Relaxed point defects in WBe3N4 (I-42m)

Each is one defect in a periodic cell, named by the atoms that it adds and removes. Nearby atoms may have rearranged, and its site needn't be the most stable one. Unless it was free, the lattice is the bulk crystal's, which may come from another functional.

One interstitial H atom (Be36HN48W12, charge +1), loosely relaxed in r2SCAN+rVV10:
97
Lattice="-6.2228 -6.2228 -4.1259 6.2228 -6.2228 -4.1259 4.1485 -4.1485 8.2517" pbc="T T T"
N 1.083 -11.365 -7.052
H 1.807 -10.621 -6.936
Be -0.082 -10.346 -6.12
N 0.991 -9.3 -5.189
W 2.076 -10.375 -4.111
Be -0.006 -8.299 -4.117
Be 4.143 -8.304 -4.148
N 3.147 -13.453 -3.06
N 0.993 -11.459 -3.057
N -1.002 -9.3 -3.059
N 3.157 -9.292 -3.06
N -3.159 -7.302 -3.06
N 0.996 -7.302 -3.061
N 5.161 -7.287 -3.085
N -1.007 -5.155 -3.069
N 3.148 -5.148 -3.062
Be 2.07 -12.46 -2.065
Be -0.005 -10.376 -2.065
Be 4.152 -10.371 -2.068
Be -2.072 -8.305 -2.063
Be 2.076 -8.298 -2.065
Be 6.23 -8.313 -2.067
Be 0 -6.231 -2.068
Be 4.134 -6.217 -2.065
Be -2.066 -4.168 -2.065
Be 2.067 -4.149 -2.069
Be -4.124 -6.302 -1.997
N 3.07 -11.377 -1.07
N 1.079 -9.38 -1.079
N 5.23 -9.381 -1.081
N -1.082 -7.222 -1.078
N 3.074 -7.222 -1.081
N 7.211 -7.243 -1.06
N -3.075 -5.233 -1.065
N 1.072 -5.228 -1.078
N 5.204 -5.233 -1.06
N -1.09 -3.078 -1.091
N 3.057 -3.068 -1.074
W 4.143 -12.451 -0.01
Be 2.069 -10.375 -0.005
Be 6.217 -10.374 -0.005
W 0.002 -8.3 -0.018
W 4.152 -8.302 -0.014
Be -2.071 -6.232 0.002
Be 2.072 -6.226 -0.013
Be 6.213 -6.234 0.005
W -0.003 -4.146 -0.014
W 4.127 -4.148 0.005
Be 2.067 -2.086 0.001
N 3.068 -13.531 1.068
N 1.069 -11.376 1.061
N 5.215 -11.379 1.058
N -1.08 -9.379 1.052
N 3.076 -9.381 1.057
N 7.216 -9.396 1.078
N 1.08 -7.22 1.055
N 5.222 -7.229 1.07
N -1.078 -5.222 1.057
N 3.06 -5.231 1.07
N 1.075 -3.074 1.061
Be -0.006 -10.373 2.028
Be -2.071 -8.306 2.031
Be 2.095 -8.297 2.023
Be 0.005 -6.205 2.025
Be 2.059 -12.448 2.059
Be 6.204 -12.438 2.064
Be 4.142 -10.372 2.059
Be 8.288 -10.395 2.061
Be 6.218 -8.309 2.061
Be 4.148 -6.224 2.054
Be 2.073 -4.15 2.056
N 7.289 -11.464 3.042
N 1.003 -9.303 3.008
N -1.003 -7.296 3.01
N 5.142 -5.153 3.047
N 3.148 -3.158 3.05
N 3.144 -11.454 3.058
N 5.137 -9.303 3.054
N 9.31 -9.314 3.062
N 3.145 -7.3 3.05
N 7.303 -7.316 3.051
N 0.999 -5.154 3.051
Be 0.137 -8.165 3.832
W -2.057 -10.354 4.127
W 2.07 -10.378 4.116
W 6.221 -10.377 4.119
Be 4.15 -8.303 4.121
Be 8.281 -8.303 4.129
W 2.082 -6.218 4.116
W 6.22 -6.232 4.113
Be 4.152 -4.154 4.11
W 2.071 -2.097 4.131
N 0.964 -7.333 5.149
N 5.137 -7.299 5.192
N 3.151 -5.147 5.189
Be 4.134 -6.23 6.178
N 5.208 -5.21 7.186

One interstitial H atom (Be36HN48W12, charge -1), loosely relaxed in r2SCAN+rVV10:
97
Lattice="-6.2228 -6.2228 -4.1259 6.2228 -6.2228 -4.1259 4.1485 -4.1485 8.2517" pbc="T T T"
N 1.076 -11.455 -7.182
Be 0.023 -10.312 -6.249
N 0.993 -9.29 -5.112
Be 0.002 -12.444 -4.133
W -2.071 -10.373 -4.135
W 2.086 -10.387 -4.111
Be -0.006 -8.294 -4.103
Be 4.141 -8.305 -4.129
N 3.151 -13.438 -3.074
N 0.995 -11.457 -3.051
N -1 -9.298 -3.051
N 3.156 -9.296 -3.052
N -3.142 -7.315 -3.061
N 0.998 -7.299 -3.05
N 5.137 -7.313 -3.06
N -0.982 -5.154 -3.062
N 3.143 -5.157 -3.063
Be 0.002 -10.375 -2.068
Be -2.072 -8.305 -2.067
Be 2.076 -8.3 -2.068
Be 6.219 -8.296 -2.066
Be -4.135 -6.244 -2.063
Be 0.006 -6.226 -2.068
Be 4.152 -6.224 -2.071
Be -2.053 -4.162 -2.063
Be 2.072 -4.156 -2.07
Be 2.101 -12.434 -2.039
Be 4.136 -10.398 -2.04
N 3.071 -15.503 -1.077
N 3.082 -11.379 -1.057
N 1.076 -9.373 -1.079
N 5.227 -9.366 -1.081
N -1.073 -7.225 -1.075
N 3.073 -7.217 -1.076
N 7.216 -7.227 -1.07
N -3.061 -5.235 -1.091
N 1.081 -5.229 -1.074
N 5.225 -5.225 -1.075
N -1.067 -3.072 -1.069
N 3.062 -3.079 -1.072
W 4.203 -12.502 0.046
W 0.003 -12.447 -0.005
Be -2.067 -10.371 -0.006
Be 2.1 -10.398 -0.018
Be 6.222 -10.362 -0.009
W -4.145 -8.299 -0.005
W 0.006 -8.299 -0.003
W 4.146 -8.302 -0.008
Be -2.077 -6.22 -0.018
Be 2.079 -6.225 -0.008
W 0.007 -4.149 -0.001
Be 2.079 -2.079 -0.003
N 2.989 -13.526 1.062
H 5.232 -13.528 1.064
N 1.071 -11.362 1.063
N 5.226 -11.286 1.06
N -1.075 -9.382 1.057
N 3.064 -9.367 1.063
N 7.226 -9.368 1.071
N 1.09 -7.217 1.055
N 5.226 -7.22 1.058
N -1.08 -5.222 1.052
N 3.073 -5.226 1.064
N 1.08 -3.068 1.07
Be 6.165 -12.466 2.002
Be 2.06 -12.448 2.05
Be 4.148 -10.356 2.049
Be -2.074 -8.297 2.046
Be 0.004 -6.22 2.046
Be 0.002 -10.37 2.06
Be 8.3 -10.369 2.062
Be 2.075 -8.296 2.06
Be 6.223 -8.294 2.056
Be 4.154 -6.227 2.051
Be 2.071 -4.15 2.062
N -1 -7.295 2.964
N 3.167 -7.303 3.043
N 7.29 -7.301 3.045
N 5.144 -5.151 3.05
N 0.985 -5.145 3.049
N 7.301 -11.451 3.051
N 3.148 -11.447 3.051
N 0.999 -9.295 3.05
N 5.148 -9.286 3.052
N 3.155 -3.158 3.052
W 2.072 -10.367 4.122
W 6.218 -10.38 4.113
Be 4.152 -8.302 4.119
Be 8.287 -8.299 4.116
W 2.1 -6.211 4.11
Be -0.068 -8.23 4.158
N 1.084 -7.299 5.194
N 5.145 -7.303 5.189
N 3.168 -5.136 5.196
Be 4.155 -6.226 6.183
N 5.235 -5.241 7.171
W 4.139 -4.173 8.233

One interstitial H atom (Be36HN48W12, atomic moments summing to 0.9 μB), loosely relaxed in r2SCAN+rVV10:
97
Lattice="-6.2228 -6.2228 -4.1259 6.2228 -6.2228 -4.1259 4.1485 -4.1485 8.2517" pbc="T T T"
N 1.061 -11.387 -7.015
H 1.791 -10.647 -7.048
Be -0.061 -10.377 -6.129
N 0.991 -9.287 -5.194
W 2.068 -10.38 -4.128
Be -0.003 -8.298 -4.118
Be 4.155 -8.291 -4.131
W -2.078 -6.229 -4.128
N 3.143 -13.44 -3.063
N 0.988 -11.454 -3.06
N -0.996 -9.294 -3.055
N 3.14 -9.307 -3.057
N -3.155 -7.301 -3.051
N 0.994 -7.303 -3.058
N 5.135 -7.31 -3.089
N -1.003 -5.157 -3.065
N 3.147 -5.154 -3.063
Be 2.062 -12.452 -2.069
Be -0.007 -10.376 -2.064
Be 4.146 -10.375 -2.071
Be -2.073 -8.306 -2.062
Be 2.069 -8.303 -2.066
Be 6.194 -8.284 -2.092
Be 4.161 -6.253 -2.089
Be 0.003 -6.233 -2.063
Be -2.061 -4.153 -2.068
Be 2.072 -4.159 -2.071
Be -4.151 -6.283 -2.003
N 3.065 -11.378 -1.069
N 1.074 -9.382 -1.071
N 5.222 -9.386 -1.085
N -1.079 -7.227 -1.07
N 3.061 -7.226 -1.077
N 7.206 -7.248 -1.057
N -3.061 -5.231 -1.071
N 1.072 -5.23 -1.076
N 5.201 -5.242 -1.056
N -1.084 -3.076 -1.091
N 3.073 -3.086 -1.077
W 4.139 -12.455 -0.005
Be -2.072 -10.371 -0.006
Be 2.07 -10.377 -0.001
Be 6.215 -10.373 -0.012
W -0.001 -8.303 -0.001
W 4.149 -8.298 -0.017
W 8.292 -8.314 0.007
Be -2.073 -6.227 0
Be 2.07 -6.227 -0.008
Be 6.211 -6.237 0.004
W 4.136 -4.157 0.01
W -0.003 -4.146 -0.013
Be 2.068 -2.086 -0.008
N 3.072 -13.531 1.072
N 1.083 -11.379 1.064
N 5.214 -11.378 1.058
N -1.084 -9.382 1.071
N 3.076 -9.378 1.057
N 7.203 -9.387 1.067
N 1.08 -7.221 1.064
N 5.218 -7.228 1.067
N -1.079 -5.224 1.06
N 3.055 -5.235 1.073
N 1.074 -3.075 1.063
Be 2.103 -8.297 2.033
Be 0.003 -6.198 2.033
Be 2.066 -12.456 2.061
Be 6.217 -12.434 2.06
Be -0.011 -10.403 2.051
Be 4.143 -10.371 2.057
Be 8.301 -10.358 2.073
Be -2.104 -8.311 2.051
Be 6.213 -8.306 2.059
Be 4.145 -6.227 2.056
Be 2.066 -4.149 2.056
N 7.294 -11.458 3.04
N 1.005 -9.302 3.018
N -1.002 -7.295 3.018
N 7.286 -7.299 3.045
N 3.145 -11.452 3.057
N 5.139 -9.306 3.05
N 9.262 -9.266 3.064
N 3.158 -7.306 3.052
N 0.993 -5.143 3.052
N 5.138 -5.149 3.051
N 3.149 -3.158 3.051
Be 0.157 -8.143 3.824
W -2.057 -10.353 4.09
W 6.223 -10.378 4.12
Be 4.153 -8.307 4.117
Be 8.284 -8.306 4.116
W 2.105 -6.198 4.115
W 6.215 -6.23 4.121
N 0.993 -7.307 5.146
N 5.142 -7.313 5.186
N 3.166 -5.133 5.208
Be 4.168 -6.219 6.194
N 5.257 -5.257 7.19

One interstitial H atom (Be36HN48W12, charge +1), loosely relaxed in HSE06:
97
Lattice="-6.2228 -6.2228 -4.1259 6.2228 -6.2228 -4.1259 4.1485 -4.1485 8.2517" pbc="T T T"
N 1.078 -11.371 -7.046
H 1.801 -10.635 -6.933
Be -0.086 -10.349 -6.117
N 0.996 -9.305 -5.193
W 2.071 -10.376 -4.113
Be -0.003 -8.301 -4.12
Be 4.141 -8.307 -4.148
W -6.204 -6.206 -4.111
N 3.145 -13.456 -3.062
N 0.998 -11.453 -3.058
N -1.004 -9.299 -3.061
N 3.152 -9.3 -3.062
N -3.156 -7.296 -3.063
N 0.998 -7.298 -3.064
N 5.162 -7.285 -3.088
N -1.01 -5.158 -3.074
N 3.142 -5.154 -3.067
Be 2.069 -12.462 -2.065
Be -0.005 -10.375 -2.065
Be 4.155 -10.372 -2.068
Be -2.073 -8.303 -2.064
Be 2.076 -8.298 -2.068
Be 6.23 -8.316 -2.068
Be 0 -6.23 -2.068
Be 4.132 -6.217 -2.066
Be -2.065 -4.165 -2.068
Be 2.068 -4.15 -2.069
Be -4.125 -6.307 -1.992
N 3.073 -11.38 -1.07
N 1.075 -9.374 -1.076
N 5.226 -9.376 -1.076
N 7.213 -7.252 -1.053
N -1.077 -7.226 -1.075
N 3.077 -7.227 -1.078
N -3.079 -5.227 -1.067
N 1.069 -5.225 -1.075
N 5.197 -5.232 -1.053
N -1.085 -3.08 -1.088
N 3.062 -3.073 -1.07
W 4.142 -12.451 -0.011
Be 2.069 -10.374 -0.006
Be 6.22 -10.374 -0.007
W 0 -8.3 -0.015
W 4.15 -8.301 -0.012
Be -2.074 -6.231 -0.002
Be 2.073 -6.226 -0.012
Be 6.215 -6.233 0.008
W -0.004 -4.149 -0.015
W 4.129 -4.144 0.008
Be 2.068 -2.087 0.002
N 1.076 -7.225 1.049
N 3.073 -13.526 1.065
N 1.067 -11.38 1.058
N 5.21 -11.381 1.053
N -1.077 -9.376 1.052
N 3.077 -9.376 1.054
N 7.217 -9.388 1.073
N 5.218 -7.233 1.064
N -1.075 -5.222 1.053
N 3.066 -5.227 1.066
N 1.07 -3.079 1.056
Be -0.006 -10.375 2.028
Be -2.071 -8.306 2.032
Be 2.094 -8.295 2.024
Be 0.005 -6.207 2.024
Be 2.059 -12.448 2.06
Be 6.207 -12.436 2.061
Be 4.142 -10.369 2.057
Be 8.286 -10.392 2.057
Be 6.218 -8.306 2.063
Be 4.151 -6.222 2.053
Be 2.074 -4.149 2.054
N 7.29 -11.46 3.045
N 1.006 -9.309 3.011
N -1.007 -7.293 3.013
N 1.004 -5.157 3.05
N 3.144 -11.451 3.058
N 5.141 -9.306 3.057
N 9.314 -9.321 3.067
N 3.143 -7.294 3.05
N 7.298 -7.31 3.059
N 5.146 -5.154 3.051
N 3.145 -3.155 3.053
Be 0.143 -8.159 3.826
W 2.071 -10.379 4.115
W 6.219 -10.379 4.118
Be 4.149 -8.302 4.119
Be 8.281 -8.303 4.13
W 2.083 -6.216 4.117
W 6.218 -6.231 4.116
Be 4.152 -4.153 4.112
W 2.073 -2.098 4.136
N 0.971 -7.325 5.142
N 5.142 -7.298 5.187
N 3.149 -5.15 5.19
Be 4.137 -6.232 6.176
N 5.203 -5.206 7.192

One interstitial H atom (Be36HN48W12, atomic moments summing to 0.9 μB), loosely relaxed in HSE06:
97
Lattice="-6.2228 -6.2228 -4.1259 6.2228 -6.2228 -4.1259 4.1485 -4.1485 8.2517" pbc="T T T"
N 1.053 -11.399 -6.996
H 1.777 -10.664 -7.039
Be -0.059 -10.386 -6.124
N 0.998 -9.29 -5.189
W 2.07 -10.377 -4.127
Be -0.001 -8.3 -4.118
Be 4.163 -8.284 -4.12
W -2.082 -6.231 -4.129
W 2.074 -6.231 -4.131
N 3.138 -13.441 -3.069
N 0.994 -11.448 -3.062
N -1 -9.298 -3.059
N 3.137 -9.31 -3.056
N -3.15 -7.297 -3.054
N 0.997 -7.3 -3.059
N 5.137 -7.308 -3.079
N -1.006 -5.161 -3.07
N 3.141 -5.158 -3.068
Be 2.062 -12.451 -2.069
Be -0.006 -10.374 -2.066
Be 4.147 -10.376 -2.068
Be -2.072 -8.305 -2.062
Be 2.068 -8.303 -2.065
Be 6.191 -8.279 -2.091
Be 4.169 -6.256 -2.089
Be 0.004 -6.233 -2.062
Be -2.059 -4.157 -2.066
Be 2.075 -4.161 -2.071
Be -4.158 -6.283 -1.998
N 3.07 -11.383 -1.065
N 1.069 -9.378 -1.065
N 5.216 -9.384 -1.076
N -1.074 -7.23 -1.066
N 3.064 -7.232 -1.072
N -3.065 -5.224 -1.064
N 1.069 -5.227 -1.071
N -1.077 -3.081 -1.087
N 3.081 -3.092 -1.077
N 7.207 -7.254 -1.046
N 5.196 -5.241 -1.043
W 4.141 -12.457 -0.006
Be -2.07 -10.369 -0.007
Be 2.071 -10.378 -0.002
Be 6.213 -10.371 -0.01
W -0.003 -8.303 -0.001
W 4.148 -8.3 -0.017
W 8.291 -8.316 0.008
Be -2.074 -6.224 0
Be 2.071 -6.227 -0.008
Be 6.212 -6.235 0.009
W 4.136 -4.154 0.011
W -0.002 -4.144 -0.011
Be 2.071 -2.087 -0.013
N 3.077 -13.527 1.07
N 1.081 -11.383 1.056
N 5.209 -11.381 1.055
N -1.079 -9.377 1.064
N 3.078 -9.375 1.056
N 7.203 -9.384 1.065
N 1.075 -7.225 1.059
N 5.212 -7.231 1.065
N -1.074 -5.22 1.058
N 3.06 -5.23 1.07
N 1.072 -3.08 1.059
Be -0.008 -10.405 2.045
Be -2.107 -8.309 2.046
Be 2.1 -8.296 2.03
Be 0.003 -6.199 2.031
Be 2.068 -12.456 2.06
Be 6.214 -12.433 2.061
Be 4.142 -10.371 2.06
Be 8.294 -10.355 2.07
Be 6.21 -8.305 2.059
Be 4.148 -6.224 2.054
Be 2.07 -4.144 2.054
N 7.288 -11.454 3.045
N 1.01 -9.305 3.016
N -1.005 -7.291 3.017
N 7.279 -7.293 3.047
N 3.142 -11.449 3.063
N 5.141 -9.308 3.054
N 9.251 -9.258 3.052
N 3.15 -7.297 3.056
N 5.143 -5.151 3.053
N 1.001 -5.15 3.055
N 3.147 -3.154 3.054
Be 0.167 -8.134 3.813
W -2.052 -10.351 4.062
Be 4.153 -8.307 4.119
Be 8.284 -8.305 4.112
W 2.1 -6.198 4.117
W 6.215 -6.227 4.121
N 0.997 -7.302 5.139
N 5.147 -7.312 5.181
N 3.159 -5.139 5.201
Be 4.172 -6.225 6.19
N 5.267 -5.267 7.179

One interstitial H atom (Be36HN48W12, charge -1), relaxed in HSE06:
97
Lattice="-6.2228 -6.2228 -4.1259 6.2228 -6.2228 -4.1259 4.1485 -4.1485 8.2517" pbc="T T T"
N 1.073 -11.454 -7.184
Be 0.02 -10.309 -6.252
N 0.993 -9.293 -5.111
Be 0.001 -12.445 -4.132
W -2.071 -10.373 -4.135
W 2.085 -10.384 -4.114
Be -0.006 -8.295 -4.102
Be 4.143 -8.304 -4.127
N 3.145 -13.441 -3.076
N 0.999 -11.453 -3.056
N -1.005 -9.302 -3.054
N 3.153 -9.3 -3.056
N -3.14 -7.311 -3.064
N 1 -7.295 -3.053
N 5.142 -7.306 -3.062
N -0.985 -5.157 -3.067
N 3.137 -5.161 -3.066
Be 0.004 -10.375 -2.07
Be -2.072 -8.305 -2.068
Be 2.075 -8.301 -2.069
Be 6.22 -8.295 -2.068
Be -4.135 -6.242 -2.062
Be 0.006 -6.225 -2.068
Be 4.149 -6.224 -2.07
Be -2.053 -4.164 -2.062
Be 2.073 -4.155 -2.069
Be 2.102 -12.43 -2.038
Be 4.135 -10.399 -2.037
N 3.075 -15.504 -1.072
N 1.072 -9.369 -1.075
N 5.225 -9.364 -1.078
N -1.071 -7.228 -1.073
N 3.076 -7.224 -1.073
N 7.219 -7.229 -1.068
N -3.063 -5.233 -1.083
N 1.077 -5.225 -1.071
N 5.22 -5.225 -1.071
N -1.065 -3.075 -1.068
N 3.065 -3.081 -1.068
N 3.09 -11.387 -1.049
W 4.21 -12.508 0.048
W 0.003 -12.447 -0.007
Be -2.069 -10.374 -0.006
Be 2.1 -10.399 -0.019
Be 6.221 -10.363 -0.007
W -4.146 -8.298 -0.006
W 0.005 -8.299 -0.004
W 4.147 -8.302 -0.009
Be -2.075 -6.222 -0.014
Be 2.08 -6.225 -0.009
W 0.005 -4.148 -0.002
Be 2.077 -2.078 -0.002
N 2.992 -13.519 1.056
H 5.237 -13.532 1.075
N 1.067 -11.367 1.058
N 5.223 -11.292 1.057
N -1.072 -9.38 1.052
N 3.068 -9.364 1.06
N 7.229 -9.363 1.067
N 1.086 -7.221 1.051
N 5.222 -7.225 1.055
N -1.076 -5.216 1.051
N 3.077 -5.223 1.06
N 1.076 -3.073 1.067
Be 6.163 -12.467 2.002
Be 4.15 -10.357 2.049
Be -2.073 -8.297 2.044
Be 0.003 -6.221 2.045
Be 2.06 -12.448 2.05
Be 0.003 -10.37 2.058
Be 8.301 -10.366 2.063
Be 2.074 -8.298 2.058
Be 6.222 -8.296 2.057
Be 4.154 -6.227 2.052
Be 2.072 -4.151 2.061
N -1 -7.295 2.966
N 3.162 -7.301 3.045
N 7.288 -7.297 3.046
N 3.145 -11.443 3.055
N 7.302 -11.446 3.056
N 1.004 -9.3 3.053
N 5.15 -9.29 3.056
N 5.149 -5.154 3.051
N 0.989 -5.148 3.052
N 3.151 -3.155 3.054
W 2.072 -10.369 4.121
W 6.219 -10.38 4.113
Be 4.153 -8.3 4.119
Be 8.285 -8.297 4.117
W 2.099 -6.213 4.11
Be -0.065 -8.231 4.157
N 1.087 -7.296 5.193
N 5.15 -7.297 5.187
N 3.161 -5.141 5.193
Be 4.156 -6.224 6.183
N 5.232 -5.235 7.174
W 4.14 -4.17 8.234
